Relaxed structures from a DFT study of Te on C's site in SiC (P63mc)

They can include metastable forms and reference structures, such as a clean host or a free molecule. Learned potentials proposed many of the starting structures, and made any amorphous part.

A periodic cell (C47Si48Te, charge +2), relaxed in r2SCAN:
96
Lattice="0 0 10.0772 9.2335 5.3309 0 0 10.6619 0" pbc="T T T"
Si 4.611 2.663 0.002
Si 0 5.337 0.002
Si 4.622 7.994 0.002
Te 9.231 5.33 1.799
C 1.576 2.733 1.889
C 4.607 2.66 1.891
C -0.001 5.341 1.891
C 3.077 5.33 1.875
C 6.076 5.329 1.89
C 1.579 7.929 1.889
C 4.625 7.991 1.891
C 7.655 8.065 1.89
C 3.155 10.66 1.889
C 6.155 10.663 1.875
C 7.653 13.26 1.89
Si 3.083 1.781 2.542
Si 4.553 4.431 2.521
Si 1.558 4.5 2.521
Si 3.116 7.06 2.521
Si 6.146 7.111 2.542
Si 4.676 9.762 2.521
Si 7.671 9.831 2.521
Si 6.113 12.39 2.521
Si 9.231 12.43 2.542
Si 7.344 4.241 2.665
Si 9.231 7.508 2.664
Si 1.885 9.572 2.664
C 3.071 1.773 4.427
C 4.602 4.436 4.412
C 1.539 4.457 4.413
C 3.089 7.099 4.412
C 6.16 7.105 4.427
C 4.629 9.767 4.412
C 7.692 9.788 4.412
C 6.142 12.43 4.412
C 9.232 12.445 4.427
C -0.001 1.824 4.479
C 7.652 4.419 4.479
C 1.579 9.75 4.479
Si 0 0 5.038
Si 4.613 2.663 5.048
Si 0 5.335 5.048
Si 4.619 7.994 5.048
Si 1.561 2.697 5.066
Si 3.078 5.331 5.051
Si 6.116 5.335 5.066
Si 1.555 7.961 5.066
Si 7.671 8.028 5.066
Si 3.116 10.665 5.066
Si 6.155 10.662 5.051
Si 7.678 13.292 5.066
C 0 0 6.949
C 1.549 2.69 6.927
C 4.617 2.666 6.931
C 0 5.33 6.93
C 3.078 5.33 6.933
C 6.128 5.328 6.926
C 1.555 7.974 6.926
C 4.616 7.997 6.93
C 7.684 8.021 6.926
C 3.104 10.659 6.927
C 6.155 10.662 6.933
C 7.678 13.306 6.926
Si 1.597 0.922 7.498
Si 7.638 6.253 7.497
Si 0 8.819 7.497
Si 0.001 3.561 7.558
Si 3.09 3.563 7.565
Si 6.15 3.551 7.558
Si 1.541 6.205 7.564
Si 4.604 6.226 7.565
Si 3.084 8.882 7.558
Si 6.144 8.894 7.565
Si 7.693 11.536 7.564
Si 4.631 11.557 7.565
C 1.59 0.918 9.379
C 7.645 6.249 9.379
C 0.001 8.828 9.379
Si 0 0.001 9.52
C 0.001 3.559 9.453
C 3.084 3.559 9.455
C 6.152 3.552 9.453
C 1.54 6.213 9.455
C 4.611 6.223 9.455
C 3.083 8.883 9.453
C 6.151 8.89 9.455
C 7.695 11.544 9.454
C 4.624 11.554 9.455
Si 1.542 2.689 10.061
Si 3.078 5.331 10.07
Si 6.134 5.322 10.061
Si 1.557 7.983 10.061
Si 7.692 8.02 10.061
Si 3.099 10.653 10.061
Si 6.155 10.662 10.07
Si 7.676 13.313 10.061

A periodic cell (C47Si48Te), relaxed in r2SCAN:
96
Lattice="0 0 10.0772 9.2335 5.3309 0 0 10.6619 0" pbc="T T T"
Si 1.55 2.678 0.001
Si 4.607 2.661 0.021
Si 0 5.344 0.018
Si 3.079 5.331 0.018
Si 6.137 5.336 0.003
Si 4.63 7.99 0.018
Si 7.682 8.012 -0.001
Si 3.094 10.667 0.001
Si 6.155 10.663 0.017
Si 7.689 13.31 0.002
C 1.591 2.729 1.884
C 4.611 2.663 1.899
C 3.076 5.333 1.901
C 6.077 5.34 1.889
C 1.559 7.911 1.876
C 4.628 7.986 1.893
C 7.636 8.058 1.879
Te 0.042 10.665 1.914
C 3.159 10.679 1.88
C 6.152 10.657 1.9
C 9.23 10.673 1.895
C 7.662 13.254 1.89
Si 3.083 1.78 2.517
Si 4.572 4.426 2.528
Si 1.537 4.485 2.533
Si 3.105 7.091 2.531
Si 6.148 7.109 2.517
Si 4.645 9.748 2.535
Si 7.688 9.808 2.529
Si 6.116 12.407 2.529
Si 9.23 12.429 2.518
Si 7.317 4.224 2.664
Si 9.227 7.605 2.678
Si 1.991 9.505 2.686
C 3.072 1.774 4.421
C 4.603 4.438 4.423
C 1.542 4.458 4.427
C 0.001 7.116 4.421
C 3.091 7.092 4.426
C 6.164 7.105 4.42
C 4.633 9.77 4.429
C 7.688 9.791 4.424
C 6.146 12.428 4.423
C 0.001 1.832 4.482
C 7.648 4.415 4.484
C 1.588 9.746 4.484
Si 0.001 0 5.027
Si 4.615 2.664 5.047
Si 0 5.336 5.046
Si 4.622 7.993 5.046
Si 1.558 2.694 5.069
Si 3.078 5.329 5.06
Si 6.122 5.334 5.068
Si 1.558 7.965 5.069
Si 7.677 8.027 5.069
Si 3.113 10.664 5.07
Si 6.156 10.663 5.06
Si 7.681 13.297 5.068
C 1.55 2.684 6.937
C 4.615 2.665 6.938
C 3.075 5.328 6.942
C 6.129 5.329 6.935
C 9.228 5.327 6.932
C 1.55 7.975 6.937
C 4.616 7.994 6.936
C 7.682 8.016 6.937
C 3.099 10.662 6.937
C 6.152 10.661 6.942
C 9.231 10.662 6.936
C 7.68 13.304 6.935
Si 1.576 0.91 7.513
Si 7.653 6.24 7.515
Si 9.231 14.169 7.515
Si 0.001 3.559 7.57
Si 3.087 3.563 7.578
Si 6.152 3.551 7.571
Si 1.541 6.204 7.576
Si 4.603 6.224 7.577
Si 3.083 8.882 7.57
Si 6.144 8.894 7.575
Si 7.691 11.535 7.578
Si 4.63 11.554 7.577
C 1.58 0.913 9.39
C 7.657 6.244 9.395
C 0.002 8.841 9.394
C 0.002 3.558 9.463
C 3.087 3.562 9.462
C 6.156 3.554 9.465
C 1.546 6.209 9.459
C 4.609 6.222 9.461
C 3.083 8.885 9.463
C 6.152 8.897 9.458
C 7.693 11.543 9.462
C 4.629 11.556 9.461
Si 0.001 0.001 9.65
Si 1.546 7.978 10.076

A periodic cell (C47Si48Te, charge +1, atomic moments summing to 0.3 μB), relaxed in r2SCAN:
96
Lattice="0 0 10.0772 9.2335 5.3309 0 0 10.6619 0" pbc="T T T"
Si 4.61 2.662 0.006
Si 3.077 5.331 0.001
Si 4.624 7.992 0.006
Si 6.155 10.662 0.001
Si 9.232 10.671 0.006
C 1.584 2.729 1.881
C 4.61 2.662 1.89
C 3.075 5.33 1.883
C 6.077 5.338 1.883
C 1.568 7.92 1.877
C 4.624 7.99 1.889
C 7.644 8.06 1.879
Te 0.017 10.667 1.855
C 3.156 10.672 1.879
C 6.152 10.66 1.884
C 9.231 10.67 1.889
C 7.66 13.256 1.883
Si 3.084 1.781 2.524
Si 4.564 4.429 2.519
Si 1.547 4.49 2.522
Si 3.108 7.074 2.52
Si 6.146 7.111 2.524
Si 4.659 9.757 2.522
Si 7.678 9.819 2.519
Si 6.116 12.4 2.519
Si 9.23 12.428 2.524
Si 7.33 4.233 2.659
Si 9.229 7.551 2.663
Si 1.93 9.544 2.665
C 3.071 1.774 4.419
C 4.603 4.438 4.412
C 1.54 4.457 4.415
C -0.001 7.115 4.419
C 3.088 7.096 4.413
C 6.161 7.105 4.419
C 4.63 9.768 4.415
C 7.689 9.789 4.413
C 6.144 12.43 4.412
C -0.001 1.827 4.476
C 7.651 4.418 4.477
C 1.581 9.748 4.476
Si 0 0 5.03
Si 4.614 2.664 5.042
Si 4.62 7.994 5.041
Si 9.232 10.666 5.042
Si 1.559 2.695 5.062
Si 3.077 5.33 5.05
Si 6.12 5.334 5.062
Si 1.555 7.964 5.062
Si 7.674 8.027 5.062
Si 3.113 10.665 5.062
Si 6.155 10.662 5.05
Si 7.679 13.295 5.062
C 1.549 2.687 6.927
C 4.616 2.666 6.928
C 3.076 5.329 6.932
C 6.129 5.329 6.926
C 9.23 5.329 6.94
C 1.552 7.975 6.926
C 4.615 7.996 6.928
C 7.682 8.019 6.926
C 3.101 10.661 6.927
C 6.153 10.662 6.932
C 9.232 10.661 6.928
C 7.679 13.305 6.926
Si 1.587 0.916 7.503
Si 7.645 6.247 7.504
Si -0.001 8.828 7.503
Si 0 3.56 7.559
Si 3.089 3.562 7.566
Si 6.151 3.551 7.559
Si 1.54 6.204 7.565
Si 4.603 6.225 7.566
Si 3.083 8.882 7.558
Si 6.143 8.894 7.565
Si 7.692 11.536 7.566
Si 4.63 11.556 7.566
C 1.585 0.916 9.383
C 7.651 6.246 9.384
C 0.001 8.835 9.383
C 0.001 3.558 9.453
C 3.086 3.561 9.453
C 6.154 3.554 9.454
C 1.542 6.211 9.452
C 4.609 6.222 9.453
C 3.082 8.884 9.452
C 6.15 8.893 9.452
C 7.693 11.543 9.453
C 4.626 11.555 9.453
Si 0 0.001 9.594
Si 1.546 2.684 10.065
Si 6.135 5.329 10.066
Si 1.551 7.98 10.064
Si 7.686 8.016 10.064
Si 3.096 10.66 10.064
Si 7.682 13.312 10.066

A periodic cell (C47Si48Te, charge +2), relaxed in r2SCAN:
96
Lattice="0 0 10.0772 9.2335 5.3309 0 0 10.6619 0" pbc="T T T"
Si 0.002 5.329 0
Si 3.092 5.342 0.004
Si 6.158 5.331 0
Si 1.544 7.979 0.004
Si 4.601 8.002 0.004
Si 3.077 10.663 0
Si 6.144 10.673 0.004
Si 4.635 13.333 0.004
Si 7.693 13.31 0.004
C 1.581 2.689 1.81
C 7.653 8.02 1.809
C 0 10.613 1.809
C 4.627 2.672 1.886
C 0.001 5.322 1.895
C 3.09 5.335 1.886
C 6.163 5.334 1.895
C 1.538 7.983 1.887
C 4.607 8.003 1.886
C 3.071 10.665 1.895
C 6.145 10.667 1.887
C 7.697 13.314 1.886
Si 9.232 7.107 2.054
Si 4.622 4.445 2.516
Si 1.554 4.455 2.498
Si -0.001 7.1 2.516
Si 3.077 7.107 2.512
Si 6.135 7.114 2.498
Si 1.542 9.752 2.498
Si 4.61 9.776 2.516
Si 7.678 9.786 2.498
Si 3.096 12.445 2.498
Si 6.155 12.438 2.512
Si 7.69 15.083 2.498
Te 0.001 1.777 4.401
C 4.627 4.448 4.411
C 1.585 4.506 4.41
C 0 7.095 4.411
C 3.078 7.107 4.401
C 6.077 7.114 4.41
C 1.573 9.7 4.41
C 4.606 9.779 4.412
C 7.649 9.838 4.41
C 3.157 12.446 4.41
C 6.156 12.439 4.401
C 7.662 15.032 4.41
Si 0.001 5.337 5.049
Si 6.151 5.327 5.049
Si 3.124 5.378 5.041
Si 1.558 7.934 5.041
Si 4.555 8.012 5.041
Si 3.084 10.659 5.049
Si 6.111 10.708 5.041
Si 4.681 13.342 5.041
Si 7.678 13.264 5.041
Si 1.907 2.877 5.19
Si 7.329 8.208 5.19
Si 0.001 10.238 5.191
C 0.002 5.331 6.925
C 3.093 5.34 6.926
C 6.156 5.33 6.925
C 1.541 7.979 6.927
C 4.603 8.004 6.927
C 3.079 10.662 6.925
C 6.143 10.671 6.927
C 4.633 13.334 6.926
C 7.695 13.31 6.927
C 1.586 2.691 6.992
C 7.65 8.022 6.993
C 0.001 10.609 6.992
Si 0.002 3.577 7.563
Si 3.135 3.586 7.602
Si 1.549 6.209 7.566
Si 4.623 6.231 7.566
Si 7.676 6.208 7.563
Si 0.002 8.821 7.602
Si 3.067 8.883 7.567
Si 6.103 8.917 7.602
Si 1.56 11.539 7.563
Si 7.689 11.54 7.567
Si 4.614 11.562 7.566
Si 6.17 14.214 7.566
C 0.002 3.555 9.441
C 7.696 6.219 9.441
C 1.542 11.55 9.441
C 3.119 3.576 9.457
C 1.546 6.208 9.457
C 4.627 6.229 9.457
C 0.003 8.84 9.457
C 3.068 8.887 9.457
C 6.119 8.908 9.457
C 7.693 11.539 9.457
C 4.612 11.561 9.457
C 6.17 14.218 9.457
Si 1.578 2.687 10.009
Si 7.658 8.018 10.009
Si 0.001 10.617 10.009

A periodic cell (C47Si48Te), relaxed in r2SCAN:
96
Lattice="0 0 10.0772 9.2335 5.3309 0 0 10.6619 0" pbc="T T T"
Si 0.009 5.33 0.007
Si 3.098 5.341 0.015
Si 6.163 5.323 0.006
Si 1.546 7.981 0.014
Si 4.616 8.009 0.003
Si 3.071 10.665 0.007
Si 6.144 10.658 0.003
Si 4.633 13.328 0.015
Si 7.696 13.305 0.014
C 1.583 2.689 1.829
C 7.659 8.017 1.81
C 0.003 10.613 1.827
C 0.011 5.327 1.893
C 3.096 5.337 1.899
C 6.165 5.324 1.893
C 1.544 7.984 1.898
C 4.612 8.002 1.889
C 3.067 10.667 1.894
C 6.147 10.662 1.889
C 4.63 13.329 1.898
C 7.696 13.31 1.897
Si 0.004 1.774 2.136
Si 4.628 4.441 2.533
Si 1.556 4.456 2.515
Si 0.004 7.097 2.531
Si 3.088 7.112 2.542
Si 6.144 7.106 2.514
Si 1.545 9.756 2.515
Si 4.606 9.779 2.525
Si 7.69 9.785 2.511
Si 3.093 12.44 2.516
Si 6.156 12.426 2.542
Si 7.692 15.081 2.515
C 4.63 4.439 4.424
C 1.594 4.508 4.419
C 0.009 7.096 4.422
C 3.096 7.12 4.426
C 6.083 7.07 4.39
C 1.575 9.702 4.419
C 4.576 9.802 4.398
C 7.691 9.858 4.384
C 3.154 12.443 4.416
C 6.155 12.419 4.426
C 7.673 15.023 4.42
Te 9.112 7.179 4.47
Si 0.002 5.332 5.048
Si 6.157 5.326 5.048
Si 1.569 7.939 5.05
Si 7.681 13.256 5.049
Si 3.134 5.382 5.051
Si 4.622 8.047 5.083
Si 6.118 10.635 5.08
Si 3.078 10.663 5.051
Si 4.68 13.333 5.051
Si 1.888 2.862 5.185
Si 0.011 10.274 5.176
Si 7.082 8.352 5.307
C 4.629 2.677 6.936
C 0.001 5.323 6.935
C 3.093 5.336 6.937
C 6.161 5.329 6.933
C 1.54 7.975 6.935
C 3.081 10.662 6.936
C 7.701 13.311 6.933
C 1.59 2.688 6.998
C 4.561 7.982 6.969
C 7.695 7.992 7.031
C 0.007 10.595 6.994
C 6.139 10.718 6.964
Si 6.102 8.917 7.514
Si 0.006 3.556 7.572
Si 3.129 3.581 7.595
Si 1.551 6.205 7.568
Si 4.62 6.232 7.576
Si 7.695 6.208 7.572
Si 0.004 8.82 7.594
Si 3.064 8.876 7.579
Si 1.552 11.543 7.562
Si 7.686 11.546 7.576
Si 4.617 11.574 7.582
Si 6.174 14.207 7.566
C 1.538 0.891 9.448
C 6.121 8.907 9.431
C 0.009 3.56 9.456
C 3.118 3.575 9.463
C 1.553 6.21 9.463
C 4.632 6.224 9.468
C 7.696 6.209 9.456
C 0.004 8.841 9.458
C 3.066 8.89 9.47
C 7.698 11.537 9.468
C 4.605 11.559 9.472
C 6.172 14.208 9.461
Si 1.572 2.687 10.026
Si 7.655 8.02 10.009
Si -0.001 10.621 10.026

A periodic cell (C47Si48Te, charge +1, atomic moments summing to 0.3 μB), relaxed in r2SCAN:
96
Lattice="0 0 10.0772 9.2335 5.3309 0 0 10.6619 0" pbc="T T T"
Si 3.092 5.341 0.003
Si 1.542 7.981 0.001
Si 4.605 8.005 0
Si 6.145 10.67 0.001
Si 4.633 13.333 0.003
Si 7.696 13.311 0.001
C 1.578 2.687 1.816
C 7.657 8.019 1.812
C 0.002 10.616 1.812
C 4.628 2.671 1.886
C 0.003 5.324 1.888
C 3.09 5.336 1.886
C 6.161 5.333 1.888
C 1.54 7.985 1.885
C 4.609 8.003 1.884
C 3.074 10.666 1.888
C 6.147 10.667 1.884
C 7.697 13.315 1.885
Si -0.001 1.776 2.112
Si 4.623 4.445 2.518
Si 1.552 4.455 2.501
Si 0.001 7.099 2.517
Si 3.079 7.108 2.52
Si 6.138 7.111 2.5
Si 1.545 9.756 2.5
Si 4.61 9.777 2.517
Si 7.683 9.786 2.5
Si 3.095 12.443 2.501
Si 6.157 12.438 2.52
Si 7.69 15.086 2.501
C 4.626 4.447 4.411
C 1.579 4.508 4.407
C 0.003 7.094 4.409
C 3.08 7.11 4.409
C 6.078 7.104 4.401
Te 9.204 7.093 4.449
C 1.585 9.707 4.402
C 4.606 9.782 4.408
C 7.661 9.846 4.401
C 3.155 12.44 4.406
C 6.159 12.437 4.409
C 7.654 15.038 4.403
Si 0.001 5.337 5.044
Si 6.151 5.327 5.043
Si 3.12 5.373 5.041
Si 1.552 7.947 5.043
Si 4.571 8.017 5.046
Si 3.084 10.659 5.044
Si 6.12 10.695 5.044
Si 4.675 13.341 5.041
Si 7.689 13.275 5.045
Si 1.901 2.873 5.189
Si 7.287 8.234 5.207
Si 0.003 10.197 5.204
C 0.002 5.33 6.924
C 3.091 5.339 6.926
C 6.157 5.33 6.924
C 1.546 7.977 6.928
C 4.597 8 6.93
C 3.079 10.662 6.924
C 6.143 10.678 6.928
C 4.631 13.333 6.925
C 7.69 13.308 6.929
C 1.58 2.689 6.995
C 7.659 8.017 6.999
C 0.001 10.618 6.999
Si 0.004 3.568 7.562
Si 3.129 3.582 7.587
Si 1.552 6.211 7.564
Si 4.62 6.233 7.562
Si 7.684 6.211 7.564
Si 0.002 8.826 7.578
Si 3.069 8.879 7.564
Si 6.106 8.915 7.576
Si 1.553 11.544 7.561
Si 7.686 11.543 7.564
Si 4.617 11.564 7.564
Si 6.171 14.209 7.562
C 0.004 3.556 9.444
C 7.694 6.218 9.445
C 0.004 8.842 9.446
C 6.122 8.908 9.445
C 1.543 11.551 9.443
C 3.119 3.576 9.452
C 1.547 6.209 9.455
C 4.626 6.23 9.454
C 3.069 8.888 9.456
C 7.694 11.539 9.456
C 4.612 11.56 9.455
C 6.171 14.216 9.454
Si 1.577 2.687 10.014
Si 7.659 8.018 10.011
Si 0.002 10.619 10.011
Si 0.003 5.329 10.074
Si 6.158 5.331 10.074
Si 3.078 10.664 10.074

A periodic cell (C91Si92Te, charge +2), relaxed in r2SCAN:
184
Lattice="1.5389 7.9964 10.0772 10.7724 7.9964 0 -9.2335 10.6619 0" pbc="T T T"
Si -0.001 5.339 0.002
Si -4.612 7.993 -0.001
Si -1.538 7.996 0.003
Si 1.536 7.998 0.001
Si 0.005 10.66 0.002
Si 3.079 10.661 0.002
Si 6.158 10.66 0
Si -4.619 13.329 0.004
Si 1.54 13.325 0
Te 1.538 18.657 1.81
C 1.58 2.738 1.889
C -0.002 5.343 1.892
C 3.095 5.361 1.886
C -4.614 7.997 1.889
C -1.537 7.999 1.89
C 1.531 8.001 1.888
C 4.585 8.009 1.884
C 7.614 7.995 1.886
C -6.074 10.664 1.89
C -3.045 10.658 1.883
C 0.011 10.66 1.888
C 3.076 10.663 1.889
C 6.157 10.656 1.889
C 9.191 10.731 1.887
C -4.616 13.326 1.892
C -1.551 13.295 1.883
C 1.539 13.324 1.888
C 4.628 13.295 1.884
C 7.673 13.352 1.883
C -0.039 15.92 1.887
C 3.118 15.92 1.889
C -3.085 15.988 1.888
Si -1.576 4.505 2.518
Si 1.571 4.508 2.519
Si -3.078 7.118 2.519
Si -0.001 7.12 2.521
Si 3.065 7.127 2.521
Si 6.083 7.106 2.517
Si -4.546 9.771 2.522
Si -1.52 9.773 2.519
Si 1.542 9.772 2.52
Si 4.611 9.78 2.52
Si 7.677 9.78 2.541
Si -6.14 12.449 2.542
Si -3.08 12.424 2.523
Si 0.001 12.431 2.518
Si 3.078 12.433 2.519
Si 6.159 12.428 2.523
Si -1.575 15.041 2.52
Si 4.655 15.041 2.522
Si -4.619 15.104 2.519
Si 1.539 15.082 2.542
Si 10.772 10.179 2.662
Si -0.349 17.566 2.661
Si 3.429 17.567 2.664
C 1.542 4.454 4.412
C -0.001 7.111 4.417
C 3.074 7.114 4.417
C -4.607 9.773 4.417
C -1.534 9.774 4.41
C 1.541 9.775 4.417
C 4.617 9.776 4.412
C 7.696 9.77 4.429
C -6.159 12.438 4.43
C -3.079 12.433 4.416
C -0.001 12.444 4.409
C 3.077 12.445 4.41
C 6.157 12.435 4.416
C 9.223 12.447 4.41
C -4.615 15.101 4.409
C -1.545 15.095 4.415
C 1.539 15.108 4.429
C 4.622 15.095 4.416
C 7.689 15.104 4.409
C -3.086 17.766 4.409
C -0.04 17.745 4.476
C 3.119 17.746 4.477
C 1.539 20.483 4.476
Si -0.008 5.334 5.026
Si -1.548 7.996 5.022
Si 1.536 8.001 5.034
Si 4.616 7.999 5.026
Si -3.068 10.66 5.041
Si 0.001 10.671 5.022
Si 3.079 10.672 5.023
Si 6.15 10.664 5.043
Si -4.61 13.328 5.043
Si -1.542 13.32 5.042
Si 1.538 13.323 5.042
Si 4.619 13.32 5.043
Si 7.686 13.333 5.041
Si -6.144 15.995 5.026
Si -3.082 15.988 5.04
Si 6.159 15.991 5.042
Si 1.539 18.658 5.043
Si 9.209 10.685 5.076
Si -0.009 15.961 5.079
Si 3.087 15.961 5.08
Si -1.57 18.664 5.076
Si 4.649 18.667 5.079
Si 3.1 21.349 5.076
C -3.075 10.662 6.927
C -0.003 10.682 6.904
C 3.082 10.683 6.905
C 6.154 10.664 6.93
C -4.611 13.325 6.928
C -1.539 13.329 6.928
C 1.539 13.327 6.929
C 4.617 13.33 6.929
C 7.69 13.328 6.928
C 10.756 13.315 6.905
C -6.139 15.982 6.905
C -3.076 15.993 6.926
C -0.003 15.982 6.949
C 3.079 15.983 6.949
C 6.151 15.994 6.927
C 9.214 15.987 6.903
C -4.599 18.655 6.905
C -1.545 18.658 6.946
C 1.541 18.657 6.922
C 4.627 18.661 6.948
C -0.011 21.328 6.946
C 3.085 21.331 6.946
C 1.538 7.998 6.956
Si -0.055 8.917 7.489
Si 3.13 8.918 7.49
Si 1.539 11.554 7.548
Si 9.226 14.215 7.545
Si -7.695 16.82 7.489
Si -4.612 16.882 7.547
Si -1.545 11.558 7.554
Si 4.622 11.56 7.556
Si 7.686 11.555 7.569
Si -3.076 14.217 7.558
Si -0.001 14.207 7.57
Si 3.078 14.208 7.57
Si 6.154 14.219 7.558
Si -1.542 16.877 7.569
Si 1.538 16.876 7.565
Si 4.618 16.88 7.568
Si 7.684 16.883 7.552
Si -0.001 19.546 7.561
Si 3.083 19.549 7.564
Si 6.166 19.548 7.568
Si -3.074 19.554 7.564
Si 1.534 22.207 7.562
Si 4.63 22.208 7.562
C 3.129 8.917 9.376
C -1.543 11.557 9.45
C 1.539 11.554 9.448
C 9.23 14.213 9.446
C -4.613 16.882 9.447
C 7.687 16.882 9.448
C 10.719 16.912 9.375
C 0.006 19.542 9.449
C 3.078 24.817 9.375
Si 1.538 7.997 9.507
C 4.62 11.558 9.452
C -3.079 14.218 9.451
C 0 14.214 9.46
C 3.078 14.215 9.46
C 6.156 14.22 9.451
C -1.538 16.879 9.458
C 1.538 16.883 9.454
C 4.612 16.882 9.455
C -3.071 19.549 9.456
C 3.079 19.547 9.454
C 6.16 19.543 9.457
C -1.543 22.212 9.459
C 1.535 22.205 9.454
C 4.623 22.206 9.454
Si -0.004 10.687 10.059
Si 3.081 10.688 10.06
Si -1.543 13.335 10.074
Si 4.621 13.337 10.076
Si 7.686 13.325 10.075
Si 6.145 15.995 10.074
Si 9.209 15.984 10.057
Si -4.595 18.651 10.061
Si -1.529 18.655 10.074
Si -0.007 21.314 10.074
Si 6.164 21.314 10.075
Si 1.519 23.974 10.059
Si 4.637 23.974 10.06

A periodic cell (C91Si92Te), relaxed in r2SCAN:
184
Lattice="1.5389 7.9964 10.0772 10.7724 7.9964 0 -9.2335 10.6619 0" pbc="T T T"
Si -0.006 5.339 0.001
Si -1.546 8.001 0.002
Si 1.534 8.001 -0.001
Si -3.079 10.658 0.01
Si -0.002 10.664 0.002
Si 3.078 10.667 0.001
Si 6.155 10.665 0.001
Si -4.621 13.323 0.007
Si -1.548 13.318 -0.001
Si 1.54 13.331 0.002
Si 4.621 13.33 0.012
C -4.562 7.968 1.848
C -6.074 10.716 1.845
C 3.072 15.893 1.847
C 1.57 2.746 1.885
C -0.006 5.348 1.889
C 3.091 5.361 1.884
C -1.528 8.001 1.887
C 1.535 8.004 1.885
C 4.589 8.01 1.882
C 7.615 8.003 1.88
C -3.068 10.644 1.893
C 0.003 10.659 1.886
C 3.077 10.668 1.886
C 6.157 10.661 1.888
C 9.192 10.726 1.882
C -4.611 13.336 1.892
C -1.556 13.296 1.884
C 1.531 13.315 1.888
C 4.63 13.322 1.895
C 7.678 13.339 1.883
C -0.054 15.922 1.885
C -3.091 15.992 1.885
Te 1.669 18.571 1.901
Si -1.574 4.493 2.515
Si 1.563 4.504 2.515
Si -3.068 7.111 2.497
Si 0 7.124 2.513
Si 3.067 7.127 2.512
Si 6.095 7.109 2.513
Si -4.623 9.722 2.537
Si -1.535 9.775 2.514
Si 1.539 9.781 2.51
Si 4.613 9.784 2.512
Si 7.68 9.781 2.528
Si -6.144 12.449 2.517
Si -3.087 12.41 2.517
Si -0.003 12.43 2.512
Si 3.085 12.448 2.514
Si 6.15 12.441 2.519
Si -1.58 15.049 2.518
Si -4.62 15.103 2.515
Si 1.536 15.084 2.516
Si 4.659 15.132 2.537
Si 10.767 10.148 2.642
Si -0.335 17.58 2.642
Si 3.713 17.401 2.749
C 1.542 4.453 4.409
C -0.001 7.11 4.406
C 3.075 7.113 4.406
C -4.589 9.774 4.437
C -1.53 9.773 4.409
C 1.542 9.777 4.405
C 4.618 9.777 4.406
C 7.697 9.768 4.421
C -6.16 12.434 4.418
C -3.079 12.432 4.413
C -0.001 12.443 4.405
C 3.078 12.444 4.408
C 6.158 12.432 4.415
C 9.222 12.444 4.408
C -4.617 15.1 4.405
C -1.549 15.093 4.414
C 1.539 15.107 4.418
C 4.627 15.079 4.438
C 7.695 15.101 4.399
C -3.088 17.768 4.406
C -0.045 17.742 4.468
C 3.123 17.741 4.493
C 1.535 20.484 4.471
Si -0.009 5.333 5.02
Si -1.548 7.995 5.017
Si 1.535 8.001 5.017
Si 4.614 7.999 5.023
Si -3.063 10.66 5.046
Si 0.001 10.669 5.018
Si 3.078 10.673 5.017
Si 6.153 10.664 5.038
Si -4.615 13.322 5.033
Si -1.544 13.318 5.037
Si 1.539 13.327 5.034
Si 4.62 13.316 5.047
Si 7.686 13.335 5.034
Si -6.146 15.995 5.023
Si -3.084 15.989 5.036
Si 6.159 15.99 5.038
Si 1.544 18.652 5.037
Si 9.212 10.681 5.071
Si -0.007 15.962 5.067
Si 3.091 15.963 5.083
Si -1.566 18.661 5.067
Si 4.649 18.657 5.082
Si 3.098 21.342 5.066
C 1.535 7.998 6.918
C -3.071 10.667 6.936
C -0.003 10.678 6.903
C 3.079 10.68 6.9
C 6.153 10.663 6.925
C -4.613 13.325 6.919
C -1.539 13.33 6.925
C 1.537 13.329 6.926
C 4.615 13.323 6.938
C 7.689 13.329 6.925
C 10.756 13.317 6.9
C -6.144 15.984 6.902
C -3.079 15.994 6.922
C -0.002 15.985 6.941
C 6.154 15.993 6.93
C 9.216 15.988 6.901
C -4.605 18.657 6.902
C -1.545 18.661 6.936
C 1.536 18.66 6.924
C -0.012 21.328 6.944
C 3.082 21.329 6.94
C 3.076 15.981 6.956
C 4.628 18.666 6.956
Si -0.041 8.908 7.491
Si 3.11 8.91 7.489
Si 1.538 11.555 7.545
Si 9.226 14.216 7.544
Si -7.698 16.84 7.488
Si -1.541 11.558 7.557
Si 4.619 11.554 7.558
Si 7.685 11.555 7.567
Si -3.08 14.215 7.554
Si -0.002 14.212 7.566
Si 3.076 14.208 7.571
Si 6.152 14.219 7.558
Si -4.617 16.883 7.552
Si -1.542 16.881 7.562
Si 1.537 16.879 7.566
Si 4.617 16.881 7.567
Si 7.686 16.885 7.553
Si -0.004 19.545 7.565
Si 3.08 19.548 7.567
Si -3.074 19.552 7.56
Si 6.165 19.552 7.572
Si 1.534 22.209 7.56
Si 4.627 22.206 7.558
C 3.111 8.915 9.365
C 1.535 11.556 9.445
C -3.083 14.214 9.439
C 9.227 14.217 9.443
C -4.619 16.884 9.446
C -1.538 16.886 9.445
C 7.686 16.884 9.448
C 10.724 16.909 9.378
C -3.069 19.551 9.442
C 4.621 22.202 9.441
C 3.068 24.832 9.365
C -1.542 11.558 9.45
C 4.617 11.555 9.453
C -0.004 14.217 9.456
C 3.074 14.215 9.461
C 6.153 14.221 9.451
C 1.535 16.885 9.455
C 4.612 16.885 9.456
C -0.003 19.543 9.453
C 3.074 19.549 9.455
C 6.159 19.55 9.46
C -1.546 22.215 9.456
C 1.532 22.208 9.451
Si 1.531 8 9.618
Si -0.006 10.679 10.061
Si 3.078 10.677 10.063
Si -1.549 13.338 10.076
Si 4.617 13.335 10.076
Si 7.685 13.327 10.074
Si -3.064 15.986 10.071
Si 6.145 15.997 10.073
Si 9.213 15.99 10.06
Si -4.601 18.668 10.061
Si 1.524 23.979 10.063
Si 4.618 23.97 10.063
